Relaxed crystal structures

K2NaCoF6 (Fm-3m), no spin, relaxed in r2SCAN+U:
{"group": "Fm-3m", "cell": {"a": 8.109}, "sites": [["K", "8c", 0.25, 0.25, 0.25], ["Na", "4a", 0, 0, 0], ["Co", "4b", 0.5, 0.5, 0.5], ["F", "24e", 0.2726, 0, 0]]}

K3Na2Co2F12 (Cm), relaxed in r2SCAN+U:
{"group": "Cm", "cell": {"a": 10.034, "b": 5.792, "c": 9.999, "beta": 109.83}, "sites": [["K", "2a", 0, 0, 0], ["K", "2a", 0.2482, 0, 0.7446], ["K", "2a", 0.5046, 0, 0.5052], ["Na", "2a", 0.1262, 0, 0.3728], ["Na", "2a", 0.6295, 0, 0.8869], ["Co", "2a", 0.3766, 0, 0.1261], ["Co", "2a", 0.8777, 0, 0.6289], ["F", "2a", 0.004, 0, 0.5207], ["F", "2a", 0.2675, 0, 0.2337], ["F", "2a", 0.4825, 0, 0.0131], ["F", "2a", 0.7593, 0, 0.7496], ["F", "4b", 0.266, 0.2152, 0.0124], ["F", "4b", 0.2671, 0.2575, 0.5214], ["F", "4b", 0.4865, 0.2179, 0.2338], ["F", "4b", 0.4939, 0.2683, 0.7533]]}

K2LiCoF6 (C2/m), relaxed in r2SCAN+U:
{"group": "C2/m", "cell": {"a": 9.833, "b": 5.688, "c": 9.862, "beta": 109.52}, "sites": [["K", "4i", 0.1304, 0, 0.3826], ["K", "4i", 0.2814, 0, 0.8495], ["Li", "4i", 0.4076, 0, 0.2137], ["Co", "2a", 0, 0, 0], ["Co", "2d", 0, 0.5, 0.5], ["F", "4i", 0.2024, 0, 0.1192], ["F", "4i", 0.3867, 0, 0.6266], ["F", "8j", 0.0398, 0.2411, 0.8844], ["F", "8j", 0.1159, 0.2656, 0.6219]]}

KBaCoF6 (R-3m), relaxed in r2SCAN+U:
{"group": "R-3m", "cell": {"a": 5.665, "c": 28.29}, "sites": [["Ba", "6c", 0, 0, 0.1185], ["K", "6c", 0, 0, 0.3672], ["Co", "3a", 0, 0, 0], ["Co", "3b", 0, 0, 0.5], ["F", "18h", 0.8495, 0.1505, 0.0388], ["F", "18h", 0.845, 0.155, 0.5365]]}

KSrCoF6 (C2/m), relaxed in r2SCAN+U:
{"group": "C2/m", "cell": {"a": 9.724, "b": 5.465, "c": 9.814, "beta": 109.22}, "sites": [["K", "4i", 0.1375, 0, 0.403], ["Sr", "4i", 0.3821, 0, 0.1507], ["Co", "2a", 0, 0, 0], ["Co", "2d", 0, 0.5, 0.5], ["F", "4i", 0.0667, 0, 0.8467], ["F", "4i", 0.3953, 0, 0.6264], ["F", "8j", 0.1186, 0.272, 0.6192], ["F", "8j", 0.1355, 0.2397, 0.0814]]}

KBaCoF6 (R-3m), relaxed in r2SCAN+U:
{"group": "R-3m", "cell": {"a": 5.588, "c": 27.734}, "sites": [["K", "6c", 0, 0, 0.1289], ["Ba", "6c", 0, 0, 0.2797], ["Co", "3a", 0, 0, 0], ["Co", "3b", 0, 0, 0.5], ["F", "18h", 0.1577, 0.8423, 0.4622], ["F", "18h", 0.177, 0.823, 0.6293]]}

KSrCoF6 (P-1), relaxed in r2SCAN+U:
{"group": "P-1", "cell": {"a": 5.483, "b": 5.561, "c": 9.653, "alpha": 89.79, "beta": 74.91, "gamma": 61.86}, "sites": [["K", "2i", 0.2705, 0.3616, 0.1129], ["Sr", "2i", 0.4725, 0.7443, 0.3283], ["Co", "1a", 0, 0, 0], ["Co", "1g", 0, 0.5, 0.5], ["F", "2i", 0.045, 0.287, 0.646], ["F", "2i", 0.1929, 0.6589, 0.5606], ["F", "2i", 0.2288, 0.1313, 0.8869], ["F", "2i", 0.2365, 0.6406, 0.877], ["F", "2i", 0.2572, 0.874, 0.1224], ["F", "2i", 0.3527, 0.2284, 0.3815]]}

KSrCoF6 (Cm), relaxed in r2SCAN+U:
{"group": "Cm", "cell": {"a": 9.556, "b": 5.491, "c": 5.554, "beta": 125.47}, "sites": [["K", "2a", 0, 0, 0], ["Sr", "2a", 0.4984, 0, 0.4985], ["Co", "2a", 0.249, 0, 0.7483], ["F", "2a", 0.0145, 0, 0.4897], ["F", "2a", 0.483, 0, 0.0172], ["F", "4b", 0.2338, 0.238, 0.963], ["F", "4b", 0.264, 0.2325, 0.5277]]}

KSrCoF6 (P-1), relaxed in r2SCAN+U:
{"group": "P-1", "cell": {"a": 5.601, "b": 5.613, "c": 8.696, "alpha": 90.02, "beta": 90.38, "gamma": 119.35}, "sites": [["K", "2i", 0.3354, 0.6665, 0.1278], ["Sr", "2i", 0.3321, 0.6609, 0.656], ["Co", "1a", 0, 0, 0], ["Co", "1b", 0, 0, 0.5], ["F", "2i", 0.1175, 0.7796, 0.393], ["F", "2i", 0.1371, 0.8209, 0.8776], ["F", "2i", 0.1805, 0.3317, 0.8762], ["F", "2i", 0.2285, 0.3439, 0.3944], ["F", "2i", 0.3327, 0.1081, 0.6118], ["F", "2i", 0.3342, 0.1457, 0.1243]]}
